Relaxed structures: amorphous Zn35Sn23Ga22In20 oxide

A learned potential made each cell by melting and quenching, and DFT then relaxed it at 0 K.

A cell of the glass, with its volume free (Ga9In9O59Sn9Zn14), relaxed in r2SCAN+rVV10:
100
Lattice="10.7922 0 0 0 10.7922 0 0 0 10.7922" pbc="T T T"
Zn 1.542 5.508 0.273
O 3.404 9.565 0.337
Sn 7.196 0.396 0.537
O 7.779 2.38 0.521
O 0.434 9.521 0.571
Zn 4.472 6.615 0.719
O 10.741 6.328 0.759
O 4.964 4.66 0.999
O 6.363 9.301 0.999
O 3.308 1.683 1.083
O 2.561 7.117 1.085
In 9.648 3.041 1.242
O 10.694 1.184 1.264
O 1.92 3.935 1.546
Sn 7.892 8.263 1.643
O 8.216 6.275 1.669
O 8.597 10.28 1.809
Zn 1.612 2.016 1.901
O 5.615 6.909 2.319
O 6.456 0.831 2.384
Zn 4.55 1.149 2.378
Sn 10.496 10.133 2.507
Sn 10.029 6.214 2.685
O 10.321 4.196 2.77
O 9.713 8.211 2.751
Sn 5.434 4.861 2.936
Zn 2.332 7.808 2.882
O 7.382 4.199 3.198
Ga 1.817 4.681 3.229
O 1.47 9.597 3.298
Zn 6.986 2.38 3.362
O 4.978 2.852 3.593
O 1.076 6.408 3.582
O 1.092 1.452 3.732
O 3.538 5.193 3.664
Zn 7.607 10.635 3.735
O 7.315 8.659 3.916
O 4.126 0.237 4.077
Sn 5.551 7.76 4.178
O 3.642 8.219 4.193
O 9.529 10.445 4.374
Sn 2.223 0.025 4.715
O 9.344 6.086 4.686
Ga 8.341 4.498 4.777
O 5.779 5.86 4.767
O 9.243 2.839 4.864
O 6.899 1.293 5.041
Ga 0.307 2.621 4.989
O 1.373 4.13 4.995
Sn 4.837 1.69 5.364
In 9.056 8.59 5.494
In 3.957 5.148 5.724
In 0.62 6.019 5.835
O 2.807 1.596 5.918
Zn 3.365 8.242 6.13
O 5.39 8.413 6.197
O 0.084 7.986 6.307
In 8.706 1.375 6.365
O 4.861 3.381 6.402
O 7.581 4.591 6.438
O 2.176 9.735 6.436
O 0.111 1.657 6.575
O 2.603 6.481 6.576
O 8.061 10.173 6.735
O 5.179 0.55 7.031
Ga 6.234 9.872 6.966
O 10.522 5.002 7.44
Zn 8.802 5.777 7.43
O 8.198 7.627 7.378
Ga 6.13 4.225 7.501
O 4.992 5.71 7.562
Ga 0.976 8.934 7.747
In 1.866 1.438 7.806
O 8.494 2.492 8.114
Zn 10.304 3.342 8.356
In 6.303 7.095 8.371
O 10.205 9.654 8.435
Zn 3.204 6.395 8.615
Zn 5.271 1.532 8.657
O 6.465 9.212 8.7
Ga 8.427 9.188 8.773
O 7.541 5.416 9.047
O 1.757 7.78 9.013
O 1.711 10.513 9.036
O 3.406 2.023 9.105
O 5.967 3.278 9.095
O 0.44 2.011 9.388
Ga 7.763 3.307 9.628
O 2.641 4.899 9.677
O 4.725 7.311 9.74
O 8.585 0.042 9.89
Sn 10.657 0.174 9.997
O 9.465 4.058 10.226
Zn 3.249 0.45 10.316
O 5.51 0.538 10.277
O 8.41 8.057 10.347
Zn 5.116 9.202 10.298
In 9.017 6.098 10.433
In 3.698 3.452 10.674
Ga 1.956 8.526 10.727

A cell of the glass, with its volume free (Ga9In7O59Sn10Zn15), relaxed in r2SCAN+rVV10:
100
Lattice="10.7263 0 0 0 10.7263 0 0 0 10.7263" pbc="T T T"
O 6.318 2.003 0.175
In 0.71 2.744 0.188
O 1.239 6.431 0.266
Ga 6.092 6.488 0.395
In 8.885 5.268 0.647
Ga 0.13 7.926 0.562
O 10.425 1.008 0.657
O 2.276 4.098 0.8
O 3.332 1.651 0.895
O 9.345 9.053 1.339
O 7.644 6.988 1.361
Zn 3.786 7.213 1.601
Ga 3.439 10.615 1.625
O 1.197 9 1.699
O 10.457 3.766 1.836
Ga 6.139 1.776 1.978
Sn 1.098 5.305 2.049
O 5.217 5.866 1.95
O 7.836 4.182 2.104
O 10.126 6.534 2.079
Sn 0.02 10.544 2.247
Zn 3.288 3.063 2.266
O 5.13 0.311 2.484
O 3.847 8.926 2.515
O 5.158 3.148 2.72
O 1.964 0.443 2.827
O 7.755 1.471 2.782
O 2.417 6.621 2.815
Sn 8.616 7.693 3.003
Sn 9.099 2.977 3.245
Sn 6.243 4.737 3.311
Zn 2.036 8.438 3.319
O 2.1 4.079 3.446
O 7.21 9.107 3.356
O 10.119 1.207 3.632
O 9.858 9.306 3.859
Sn 5.307 9.576 3.889
Zn 3.281 5.629 4.222
O 7.319 6.295 4.208
In 8.235 0.08 4.307
O 7.539 3.657 4.604
O 10.052 4.168 4.616
Zn 1.976 0.392 4.726
O 9.655 6.927 4.815
O 4.918 4.99 4.899
O 4.68 7.914 4.923
O 1.618 9 5.086
Zn 1.143 4.165 5.238
O 3.833 10.544 5.182
O 6.416 10.578 5.345
O 1.908 5.998 5.526
Sn 8.657 5.339 5.612
Sn 10.53 8.435 5.704
O 8.471 1.656 5.873
Zn 3.351 8.8 6.049
In 5.843 6.632 6.082
O 0.856 0.764 6.231
O 5.389 2.343 6.313
Ga 7.145 2.91 6.384
O 2.317 3.155 6.418
O 9.224 9.779 6.489
Ga 9.817 0.809 6.716
Sn 5.034 0.396 6.776
O 7.005 4.807 6.822
In 4.197 3.943 6.851
O 7.671 7.289 6.983
Ga 2.361 6.487 7.201
O 9.675 4.786 7.332
O 4.244 5.942 7.411
O 0.467 7.559 7.372
O 5.539 9.206 7.43
Ga 1.743 1.786 7.517
Zn 7.552 9.173 7.538
O 3.213 0.622 7.761
O 2.995 8.229 7.868
O 10.21 1.644 8.322
O 7.58 2.663 8.35
Ga 9.303 3.323 8.433
O 1.689 5.324 8.444
Zn 1.408 8.832 8.6
O 5.514 0.823 8.711
Zn 10.624 6.002 8.714
Zn 7.655 6.366 8.655
O 4.31 3.489 9.108
O 8.221 10.117 9.218
O 1.899 2.112 9.335
In 4.642 8.669 9.255
Zn 7.203 0.931 9.593
Zn 6.218 3.499 9.628
Zn 9.977 0.115 9.734
Sn 3.819 1.387 9.681
O 6.503 7.882 9.84
In 3.056 5.156 9.924
O 9.313 6.845 9.882
O 0.268 9.24 9.894
O 9.973 4.008 9.983
O 6.997 5.18 10.081
O 4.205 6.84 10.455
O 3.727 10.122 10.465
Zn 8.18 8.574 10.571

A cell of the glass, with its volume free (Ga9In9O59Sn9Zn14), relaxed in r2SCAN+rVV10:
100
Lattice="10.737 0 0 0 10.737 0 0 0 10.737" pbc="T T T"
O 2.645 1.635 0.067
In 0.889 7.396 0.243
O 3.148 7.802 0.299
Ga 8.772 2.225 0.543
O 10.583 2.59 0.464
O 6.543 5.195 0.691
Zn 4.188 0.638 0.776
O 9.534 5.491 0.765
O 8.138 8.117 0.772
O 3.992 4.273 0.971
O 1.648 5.585 0.967
O 6.214 10.714 0.959
Zn 0.251 4.315 1.308
O 5.524 8.107 1.398
Zn 1.367 1.731 1.533
Sn 5.717 3.352 1.464
Zn 10.253 9.762 1.558
O 7.636 2.625 1.925
Zn 8.913 6.767 2.037
O 10.663 7.835 2.023
Ga 3.688 8.259 2.083
Sn 7.095 9.287 2.081
O 3.533 10.075 2.15
Zn 5.92 6.285 2.27
O 0.484 0.375 2.535
O 4.547 1.96 2.45
Zn 2.794 4.831 2.494
O 8.74 10.256 2.707
O 1.416 3.313 2.811
O 4.01 6.645 2.93
O 6.159 4.354 3.242
Ga 4.522 0.364 3.343
O 7.394 7.185 3.277
O 9.132 4.941 3.627
Ga 0.565 7.493 3.695
O 5.996 10.02 3.679
Ga 9.944 0.497 3.917
Sn 7.848 3.237 3.896
O 2.096 8.486 3.874
O 1.254 5.833 3.998
O 9.604 2.326 4.161
Zn 2.732 2.613 4.275
O 3.653 4.405 4.348
O 9.708 7.815 4.549
In 0.157 4.072 4.625
O 3.327 0.74 4.73
O 6.566 1.966 4.902
In 3.146 6.537 4.86
Ga 5.386 4.574 5.009
Sn 8.313 6.361 4.971
Ga 6.732 0.13 5.185
O 0.294 10.298 5.245
Sn 2.279 9.893 5.371
O 8.573 10.708 5.408
O 7.295 4.591 5.471
O 1.541 3.068 5.77
O 3.703 8.395 5.825
O 5.288 6.352 5.917
Sn 9.566 9.057 6.164
O 9.722 5.393 6.283
O 7.706 7.824 6.273
Ga 5.692 8.205 6.472
O 5.813 10.015 6.478
O 4.901 3.962 6.715
O 2.243 6.029 6.718
O 0.363 8 6.887
Zn 8.549 1.005 7.183
O 9.286 2.726 7.173
Zn 8.111 4.178 7.224
Zn 5.326 2.197 7.299
In 2.643 3.979 7.266
O 2.334 9.932 7.411
Sn 0.221 6.182 7.702
In 2.74 7.909 7.718
Ga 5.24 5.567 7.814
O 9.182 9.938 7.937
O 6.81 1.362 7.994
O 3.564 2.262 8.135
O 4.847 7.493 8.218
O 6.981 5.278 8.39
O 0.892 4.448 8.48
O 0.689 1.212 8.58
In 2.625 0.605 8.891
In 10.4 2.922 8.931
O 3.876 4.932 8.955
O 9.325 6.592 9.016
O 1.519 6.995 9.092
O 6.788 9.264 9.266
Zn 10.305 0.015 9.387
In 8.677 8.533 9.524
O 4.427 10.484 9.665
Sn 6.537 0.508 9.766
O 8.492 3.416 9.817
Zn 3.827 3.123 9.992
Sn 8.062 5.32 10.14
In 5.039 8.512 10.105
O 8.571 0.672 10.296
O 10.576 9.193 10.44
O 5.634 2.302 10.453
Zn 3.199 5.776 10.532

A cell of the glass, with its volume free (Ga9In7O58Sn10Zn14), relaxed in r2SCAN+rVV10:
98
Lattice="10.6713 0 0 0 10.6713 0 0 0 10.6713" pbc="T T T"
O 0.846 1.645 0.004
O 8.15 1.806 0.307
Sn 2.881 7.112 0.502
O 1.365 8.387 0.649
O 4.688 6.002 0.779
Zn 10.04 0.94 0.934
O 3.287 3.508 0.881
O 9.796 9.696 1.079
O 7.264 7.704 1.194
O 5.968 3.456 1.292
Sn 1.479 4.331 1.37
O 4.216 8.417 1.497
O 3.199 0.695 1.574
Zn 7.995 9.384 1.93
O 6.54 0.067 1.98
Sn 7.11 1.991 2.125
O 10.296 4.783 2.087
Zn 4.653 10.234 2.079
O 2.457 5.876 2.213
Sn 5.654 7.223 2.226
Zn 0.663 9.002 2.328
O 9.168 1.304 2.622
O 1.096 2.767 2.642
In 4.5 4.025 2.707
Ga 9.847 3.141 2.981
O 8.036 3.581 2.965
Zn 10.141 6.259 3.264
In 2.319 1.176 3.411
O 5.488 2.299 3.511
O 5.787 5.577 3.458
O 0.794 7.558 3.679
O 8.939 9.385 3.674
O 0.828 10.392 3.721
O 6.37 8.173 3.92
O 4.049 10.61 4.054
Ga 9.73 0.353 4.179
O 3.283 4.23 4.322
Zn 7.49 4.854 4.278
O 3.719 7.667 4.257
In 2.323 6.151 4.419
O 8.66 6.469 4.538
O 10.063 2.41 4.684
Ga 8.049 8.261 4.801
O 0.531 5.021 5.049
Sn 5.434 1.163 5.11
Zn 5.403 6.85 5.082
Zn 0.787 8.852 5.171
O 7.383 1.304 5.335
Ga 3.779 9.201 5.383
O 2.208 1.932 5.451
Ga 0.886 3.208 5.485
O 9.787 0.317 6.033
Zn 4.233 4.226 6.016
O 8.414 4.277 5.954
O 10.131 7.908 6.198
Sn 9.809 5.903 6.393
O 2.206 9.312 6.407
Sn 8.787 2.181 6.474
O 5.695 5.511 6.547
O 7.662 8.907 6.466
O 4.779 10.556 6.474
O 4.796 2.455 6.635
O 3.013 5.719 6.589
O 4.758 8.074 6.578
Zn 2.976 1.321 7.148
O 10.537 3.09 7.088
In 9.456 9.494 7.468
Zn 7.205 4.846 7.559
In 6.071 9.279 7.693
O 0.572 5.71 7.834
Sn 4.393 6.625 7.888
O 7.42 2.865 7.975
O 8.655 6.088 8.079
Ga 5.812 1.928 8.168
Zn 2.178 4.705 8.183
Ga 2.226 9.204 8.311
O 9.401 1.058 8.461
O 2.149 2.747 8.515
O 2.98 0.168 8.728
O 6.423 0.307 8.708
O 0.451 9.197 8.749
Sn 0.215 2.321 8.913
O 3.993 4.979 8.904
O 5.884 7.572 8.907
O 3.075 7.71 9.115
O 8.506 9.086 9.368
Ga 10.429 5.635 9.467
O 4.841 2.402 9.627
O 6.851 4.927 9.718
Zn 8.019 0.285 9.758
O 9.96 3.865 9.842
Zn 8.063 3.431 9.927
In 7.644 7.057 9.851
Ga 10.345 8.619 10.328
In 3.009 1.539 10.375
Sn 5.039 4.261 10.403
O 1.543 5.494 10.37
O 9.664 6.889 10.54

A cell of the glass, with its volume free (Ga9In9O59Sn9Zn14), relaxed in r2SCAN+rVV10:
100
Lattice="10.8193 0 0 0 10.8193 0 0 0 10.8193" pbc="T T T"
Zn 0.33 6.184 0.028
Sn 4.262 0.176 0.063
Zn 9.931 0.343 0.11
O 3.448 9.153 0.167
Zn 1.446 8.92 0.316
Zn 3.48 5.638 0.502
In 8.487 7.831 0.508
O 0.117 4.265 0.657
Zn 5.266 8.173 0.705
O 5.576 1.669 0.807
O 2.909 1.271 1.034
Zn 9.004 4.669 1.274
Zn 4.153 2.826 1.449
O 0.518 10.228 1.495
O 2.818 4.151 1.625
O 5.349 9.96 1.584
O 9.599 6.442 1.726
In 7.077 0.323 1.813
O 7.092 4.329 1.843
O 6.903 7.536 2.012
O 8.59 9.521 2.034
Ga 1.081 3.799 2.127
O 4.42 6.386 2.109
Ga 6.19 5.892 2.369
Sn 1.779 0.624 2.53
O 0.691 2.203 2.851
O 7.943 1.731 3.027
Zn 10.253 9.67 3.177
O 1.245 5.179 3.356
O 4.53 3.065 3.499
In 3.407 5.069 3.476
Ga 7.643 8.711 3.491
Zn 4.594 9.464 3.457
O 3.491 0.264 3.604
In 6.728 3.266 3.735
In 10.396 6.309 3.695
O 6.4 9.934 4.04
O 6.055 5.333 4.142
O 0.275 8.146 4.074
O 0.869 10.731 4.252
O 9.039 4.929 4.397
Zn 8.288 0.884 4.794
O 8.978 9.927 4.788
O 7.951 7.511 4.862
Sn 4.139 1.632 4.986
O 4.579 8.138 4.989
O 6.221 1.638 5.123
O 2.24 2.418 5.303
Ga 0.7 1.356 5.445
O 9.843 2.07 5.412
O 3.431 5.264 5.474
Sn 7.242 5.84 5.671
In 0.918 9.145 5.805
O 7.4 3.771 5.877
Zn 5.841 9.463 5.889
Sn 9.622 3.941 6.093
O 4.43 0.027 6.248
O 0.659 4.765 6.255
Zn 8.638 8.742 6.299
Sn 3.83 7.007 6.47
O 1.91 7.53 6.614
O 4.404 2.87 6.705
Sn 2.493 3.913 6.771
O 1.016 0.185 6.886
Sn 6.384 2.453 7.023
O 8.777 5.804 6.964
O 5.831 6.375 7.148
O 10.277 8.221 7.174
Zn 0.44 6.393 7.355
O 7.527 0.939 7.454
O 7.043 9.003 7.476
O 4.161 8.556 7.888
O 9.303 3.414 7.978
O 3.218 5.478 7.986
Ga 4.142 10.424 7.974
O 1.565 2.762 8.123
O 6.456 3.608 8.635
Ga 1.399 0.741 8.672
Ga 8.746 5.132 8.783
Ga 6.501 7.675 8.774
In 5.02 5.07 8.905
Ga 10.56 8.877 8.869
O 10.646 5.543 9.026
O 3.195 0.679 9.109
Sn 7.494 10.59 9.071
O 5.511 0.049 9.231
O 1.412 9.55 9.161
O 9.429 10.255 9.165
Zn 3.123 7.918 9.401
In 0.005 3.369 9.475
O 7.807 6.547 9.544
O 5.065 7.007 9.868
O 0.381 1.433 10.059
O 7.022 8.928 10.223
O 8.613 3.98 10.351
O 10.411 8.042 10.524
In 6.801 3.089 10.706
O 2.138 6.861 10.715
O 7.994 0.941 10.779
O 4.886 4.251 10.8

A cell of the glass, with its volume free (Ga9In9O60Sn9Zn15), relaxed in r2SCAN+rVV10:
102
Lattice="10.8127 0 0 0 10.8127 0 0 0 10.8127" pbc="T T T"
Zn 4.398 4.41 0.049
O 3.089 5.774 0.129
Zn 3.303 7.665 0.148
O 1.636 9.079 0.08
Zn 10.048 4.818 0.151
O 0.968 3.769 0.296
Zn 6.914 4.231 0.349
Zn 5.819 0.737 0.438
O 5.419 2.878 0.638
O 8.693 3.57 0.727
O 5.849 5.842 0.654
In 7.426 7.495 0.72
Zn 0.545 1.903 0.818
In 8.635 10.598 0.795
Sn 0.202 7.774 0.948
Sn 2.859 10.681 0.984
O 6.588 9.583 1.059
O 3.753 8.961 1.541
Zn 1.849 4.815 1.668
O 9.278 6.753 1.672
O 4.436 0.712 2.042
O 1.594 6.69 2.013
O 9.844 1.4 2.055
O 1.44 0.546 2.178
O 7.106 1.505 2.377
Ga 8.561 2.679 2.371
Sn 5.261 2.517 2.619
O 3.776 4.159 2.652
In 5.174 5.905 2.707
O 6.641 7.483 2.699
Sn 5.357 9.055 2.697
O 6.591 4.158 2.774
O 0.317 8.768 2.821
O 8.869 9.87 2.774
Ga 10.695 10.67 3.004
O 1.113 3.985 3.344
In 9.242 7.659 3.551
Zn 7.53 0.135 3.757
O 4.173 7.582 3.811
O 8.894 3.666 3.923
In 1.733 7.396 3.952
Ga 2.734 4.239 4.243
O 5.841 10.083 4.285
Ga 10.53 4.476 4.423
O 5.451 2.299 4.582
O 10.704 6.289 4.603
Sn 7.155 4.547 4.669
O 10.712 0.455 4.751
O 5.293 5.255 4.808
O 8.038 6.294 4.759
O 2.698 5.838 5.137
O 2.711 2.75 5.264
O 8.983 8.735 5.316
O 8.06 0.693 5.461
O 2.825 0.266 5.556
Ga 4.159 1.579 5.612
O 1.229 8.386 5.701
Sn 1.165 1.54 5.886
O 10.563 3.148 5.859
Sn 4.406 6.707 5.88
Zn 5.658 9.454 6.055
Zn 8.58 2.399 6.206
Ga 8.079 7.42 6.252
Sn 9.463 10.39 6.361
O 7.338 3.884 6.533
O 6.292 7.617 6.597
O 3.882 8.515 6.6
Ga 2.307 9.566 6.551
Zn 0.446 7.042 6.917
O 0.479 10.747 7.125
O 4.573 1.955 7.386
O 9.223 6.585 7.446
Zn 0.326 3.846 7.579
O 1.336 5.463 7.587
O 4.781 5.716 7.641
O 5.715 10.335 7.717
O 8.849 1.264 7.766
O 1.557 2.273 7.761
O 8.478 9.316 7.839
In 5.45 3.785 7.852
O 2.722 10.341 8.253
Zn 7.369 0.035 8.42
Zn 8.313 5.124 8.352
O 0.223 8.391 8.43
Zn 5.896 7.062 8.597
Ga 4.41 9.685 8.798
Sn 3.136 1.657 8.87
Ga 9.295 7.966 8.936
O 9.823 4.023 8.985
O 7.04 3.891 9.2
O 3.612 3.589 9.265
In 0.67 10.258 9.269
In 1.796 5.112 9.51
O 7.676 6.983 9.506
In 8.859 2.293 9.587
O 4.617 8.092 9.595
O 4.308 0.28 10.105
O 7.433 0.851 10.208
O 10.157 0.723 10.324
O 0.13 6.371 10.305
O 1.933 1.077 10.393
O 9.413 8.774 10.747
